Relaxed surfaces of PtNi (P4/mmm)

Miller indices refer to the conventional cell with roughly a = 3.8 Å, c = 28.9 Å. A slab's termination, or an adsorbate's site, needn't be the most stable one. Unless it was free, the lattice is the bulk crystal's, which may come from another functional.

A (001) slab (16 Ni and 16 Pt atoms, net moment 20 μB), relaxed in r2SCAN with the first 24 atoms held:
32
Lattice="3.8133 0 0 0 3.8133 0 0 0 41.0222" pbc="T T F"
Ni 1.907 0 10.965
Ni 0 1.907 10.965
Pt 0 0 12.765
Pt 1.907 1.907 12.765
Ni 1.907 0 14.569
Ni 0 1.907 14.569
Pt 0 0 16.363
Pt 1.907 1.907 16.373
Ni 1.907 0 18.157
Ni 0 1.907 18.157
Pt 0 0 19.849
Ni 1.907 1.907 19.851
Ni 1.907 0 21.556
Ni 0 1.907 21.556
Pt 0 0 23.262
Ni 1.907 1.907 23.26
Ni 1.907 0 24.954
Ni 0 1.907 24.954
Pt 0 0 26.748
Pt 1.907 1.907 26.738
Ni 1.907 0 28.543
Ni 0 1.907 28.543
Pt 0 0 30.346
Pt 1.907 1.907 30.346
Pt 1.907 0 7.156
Pt 0 1.907 7.156
Pt 0 0 9.203
Pt 1.907 1.907 9.205
Ni 1.907 0 32.158
Ni 0 1.907 32.158
Pt 0 0 33.892
Pt 1.907 1.907 33.891

A (001) slab with H2O added as an adsorbate (2 H, 32 Ni, 1 O and 32 Pt atoms, net moment 40.1 μB), relaxed in r2SCAN with the first 56 atoms held:
67
Lattice="3.8133 3.8133 0 -3.8133 3.8133 0 0 0 41.0222" pbc="T T F"
Pt 0 0 5.88
Pt -1.907 1.907 5.881
Pt 1.907 1.907 5.881
Pt 0 3.813 5.88
Ni 0 1.907 7.614
Ni -1.907 3.813 7.614
Ni 1.907 3.813 7.614
Ni 0 5.72 7.614
Pt 0 0 9.426
Pt -1.907 1.907 9.426
Pt 1.907 1.907 9.426
Pt 0 3.813 9.426
Ni 0 1.907 11.23
Ni -1.907 3.813 11.23
Ni 1.907 3.813 11.23
Ni 0 5.72 11.23
Pt 0 0 13.024
Pt -1.907 1.907 13.034
Pt 1.907 1.907 13.034
Pt 0 3.813 13.024
Ni 0 1.907 14.818
Ni -1.907 3.813 14.818
Ni 1.907 3.813 14.818
Ni 0 5.72 14.818
Pt 0 0 16.511
Ni -1.907 1.907 16.513
Ni 1.907 1.907 16.513
Pt 0 3.813 16.511
Ni 0 1.907 18.217
Ni -1.907 3.813 18.217
Ni 1.907 3.813 18.217
Ni 0 5.72 18.217
Pt 0 0 19.923
Ni -1.907 1.907 19.921
Ni 1.907 1.907 19.921
Pt 0 3.813 19.923
Ni 0 1.907 21.615
Ni -1.907 3.813 21.615
Ni 1.907 3.813 21.615
Ni 0 5.72 21.615
Pt 0 0 23.41
Pt -1.907 1.907 23.399
Pt 1.907 1.907 23.399
Pt 0 3.813 23.41
Ni 0 1.907 25.204
Ni -1.907 3.813 25.204
Ni 1.907 3.813 25.204
Ni 0 5.72 25.204
Pt 0 0 27.007
Pt -1.907 1.907 27.007
Pt 1.907 1.907 27.007
Pt 0 3.813 27.007
Ni 0 1.907 28.807
Ni -1.907 3.813 28.807
Ni 1.907 3.813 28.807
Ni 0 5.72 28.807
Pt 0 0.006 30.547
Pt -1.905 1.908 30.579
Pt 1.905 1.908 30.579
Pt 0 3.804 30.623
Pt -1.972 3.841 32.609
Pt 1.972 3.841 32.609
Pt 0 5.7 32.647
Pt 0 2.033 32.713
H -0.763 0.933 34.997
H 0.763 0.933 34.997
O 0 1.53 35.037

A (001) slab with H2O added as an adsorbate (2 H, 32 Ni, 1 O and 32 Pt atoms, net moment 40.3 μB), relaxed in r2SCAN with the first 56 atoms held:
67
Lattice="3.8133 3.8133 0 -3.8133 3.8133 0 0 0 41.0222" pbc="T T F"
Pt 0 1.907 5.906
Pt -1.907 3.813 5.906
Pt 1.907 3.813 5.906
Pt 0 5.72 5.906
Pt 0 0 7.953
Pt -1.907 1.907 7.955
Pt 1.907 1.907 7.955
Pt 0 3.813 7.953
Ni 0 1.907 9.715
Ni -1.907 3.813 9.715
Ni 1.907 3.813 9.715
Ni 0 5.72 9.715
Pt 0 0 11.515
Pt -1.907 1.907 11.515
Pt 1.907 1.907 11.515
Pt 0 3.813 11.515
Ni 0 1.907 13.319
Ni -1.907 3.813 13.319
Ni 1.907 3.813 13.319
Ni 0 5.72 13.319
Pt 0 0 15.113
Pt -1.907 1.907 15.123
Pt 1.907 1.907 15.123
Pt 0 3.813 15.113
Ni 0 1.907 16.907
Ni -1.907 3.813 16.907
Ni 1.907 3.813 16.907
Ni 0 5.72 16.907
Pt 0 0 18.599
Ni -1.907 1.907 18.601
Ni 1.907 1.907 18.601
Pt 0 3.813 18.599
Ni 0 1.907 20.306
Ni -1.907 3.813 20.306
Ni 1.907 3.813 20.306
Ni 0 5.72 20.306
Pt 0 0 22.012
Ni -1.907 1.907 22.01
Ni 1.907 1.907 22.01
Pt 0 3.813 22.012
Ni 0 1.907 23.704
Ni -1.907 3.813 23.704
Ni 1.907 3.813 23.704
Ni 0 5.72 23.704
Pt 0 0 25.498
Pt -1.907 1.907 25.488
Pt 1.907 1.907 25.488
Pt 0 3.813 25.498
Ni 0 1.907 27.293
Ni -1.907 3.813 27.293
Ni 1.907 3.813 27.293
Ni 0 5.72 27.293
Pt 0 0 29.096
Pt -1.907 1.907 29.096
Pt 1.907 1.907 29.096
Pt 0 3.813 29.096
Ni 0 1.876 30.918
Ni -1.929 3.823 30.91
Ni 1.929 3.823 30.91
Ni 0 5.741 30.909
Pt -1.914 1.968 32.636
Pt 1.914 1.968 32.636
Pt 0 3.867 32.634
Pt 0 0.09 32.737
H -0.762 6.519 35.11
H 0.762 6.519 35.11
O 0 7.109 35.198

A (001) slab with NH3 added as an adsorbate (3 H, 1 N, 32 Ni and 32 Pt atoms, net moment 39.8 μB), relaxed in r2SCAN with the first 56 atoms held:
68
Lattice="3.8133 3.8133 0 -3.8133 3.8133 0 0 0 41.0222" pbc="T T F"
Pt 0 0 5.88
Pt -1.907 1.907 5.881
Pt 1.907 1.907 5.881
Pt 0 3.813 5.88
Ni 0 1.907 7.614
Ni -1.907 3.813 7.614
Ni 1.907 3.813 7.614
Ni 0 5.72 7.614
Pt 0 0 9.426
Pt -1.907 1.907 9.426
Pt 1.907 1.907 9.426
Pt 0 3.813 9.426
Ni 0 1.907 11.23
Ni -1.907 3.813 11.23
Ni 1.907 3.813 11.23
Ni 0 5.72 11.23
Pt 0 0 13.024
Pt -1.907 1.907 13.034
Pt 1.907 1.907 13.034
Pt 0 3.813 13.024
Ni 0 1.907 14.818
Ni -1.907 3.813 14.818
Ni 1.907 3.813 14.818
Ni 0 5.72 14.818
Pt 0 0 16.511
Ni -1.907 1.907 16.513
Ni 1.907 1.907 16.513
Pt 0 3.813 16.511
Ni 0 1.907 18.217
Ni -1.907 3.813 18.217
Ni 1.907 3.813 18.217
Ni 0 5.72 18.217
Pt 0 0 19.923
Ni -1.907 1.907 19.921
Ni 1.907 1.907 19.921
Pt 0 3.813 19.923
Ni 0 1.907 21.615
Ni -1.907 3.813 21.615
Ni 1.907 3.813 21.615
Ni 0 5.72 21.615
Pt 0 0 23.41
Pt -1.907 1.907 23.399
Pt 1.907 1.907 23.399
Pt 0 3.813 23.41
Ni 0 1.907 25.204
Ni -1.907 3.813 25.204
Ni 1.907 3.813 25.204
Ni 0 5.72 25.204
Pt 0 0 27.007
Pt -1.907 1.907 27.007
Pt 1.907 1.907 27.007
Pt 0 3.813 27.007
Ni 0 1.907 28.807
Ni -1.907 3.813 28.807
Ni 1.907 3.813 28.807
Ni 0 5.72 28.807
Pt 0 0.003 30.552
Pt -1.906 1.906 30.589
Pt 0 3.8 30.634
Pt -1.906 5.72 30.583
Pt -1.952 3.833 32.602
Pt 1.949 3.827 32.605
Pt 0 5.712 32.685
Pt -0.007 1.994 32.751
N 0.038 1.697 34.84
H -0.072 0.701 35.006
H 0.935 2.018 35.184
H -0.723 2.217 35.261
